Relaxed structures: I41/amd Mo2N(001) on Pm-3m BaZrO3(100)

1 cell of Mo2N(001) on 1 of BaZrO3(100), with [010] along [010]; the film is strained by −1.4% and −1.4% in the plane and +3.4% along its normal. The learned potential PET-MAD placed the film on the substrate, for up to three pairs of terminations. DFT then relaxed up to 6 Å on each side of the interface, with the rest of the substrate held and the rest of the film rigid, and the same atoms of each slab alone.

The interface (5 Ba, 12 Mo, 6 N, 15 O and 5 Zr atoms), relaxed in r2SCAN+rVV10:
43
Lattice="4.1947 0 0 0 4.1947 0 0 0 44.8" pbc="T T F"
O 2.089 2.092 6.736
Ba 0.007 0.002 6.886
Zr 2.098 2.097 8.778
O 4.193 2.091 8.804
O 2.095 4.192 8.804
O 2.097 2.096 10.928
Ba 0 4.194 10.951
O 2.097 0 13.018
O 0 2.097 13.018
Zr 2.097 2.097 13.018
Ba 0 0 15.115
O 2.097 2.097 15.115
O 2.097 0 17.213
O 0 2.097 17.213
Zr 2.097 2.097 17.213
Ba 0 0 19.31
O 2.097 2.097 19.31
O 2.098 0.001 21.407
O 0 2.098 21.406
Zr 2.098 2.098 21.403
Ba 0.001 0.001 23.523
O 2.098 2.098 23.499
O 0.001 2.099 25.54
O 2.098 0.002 25.568
Zr 2.098 2.099 25.578
N 0 0.002 27.587
Mo 0.001 2.099 27.684
Mo 2.098 0.002 27.752
Mo 2.097 2.099 29.447
Mo 0 0.005 29.664
N 0 2.102 29.813
N 2.097 2.102 31.565
Mo 2.098 0.004 31.734
Mo 4.194 2.105 31.871
Mo 0.001 0.008 33.593
Mo 2.093 2.109 33.682
N 2.098 0.009 33.851
N 4.192 0.006 35.701
Mo 0.001 2.104 35.834
Mo 2.098 0.005 35.971
Mo 4.19 0.009 37.714
Mo 2.102 2.113 37.688
N 0.005 2.102 38.032

The strained slab of I41/amd Mo2N(001) alone (12 Mo and 6 N atoms), relaxed in r2SCAN+rVV10:
18
Lattice="4.1947 0 0 0 4.1947 0 0 0 24" pbc="T T F"
N 0 0.014 6.676
Mo 4.189 2.112 6.994
Mo 2.096 0.013 7.063
Mo 2.096 2.112 8.718
Mo 0 0.01 8.869
N 4.194 2.108 9.028
N 2.096 2.108 10.864
Mo 2.094 0.011 11.01
Mo 4.193 2.103 11.148
Mo 0 0.008 12.871
Mo 2.093 2.109 12.96
N 2.097 0.009 13.129
N 4.191 0.005 14.979
Mo 0.001 2.104 15.112
Mo 2.098 0.004 15.249
Mo 4.19 0.009 16.992
Mo 2.102 2.113 16.966
N 0.005 2.102 17.311
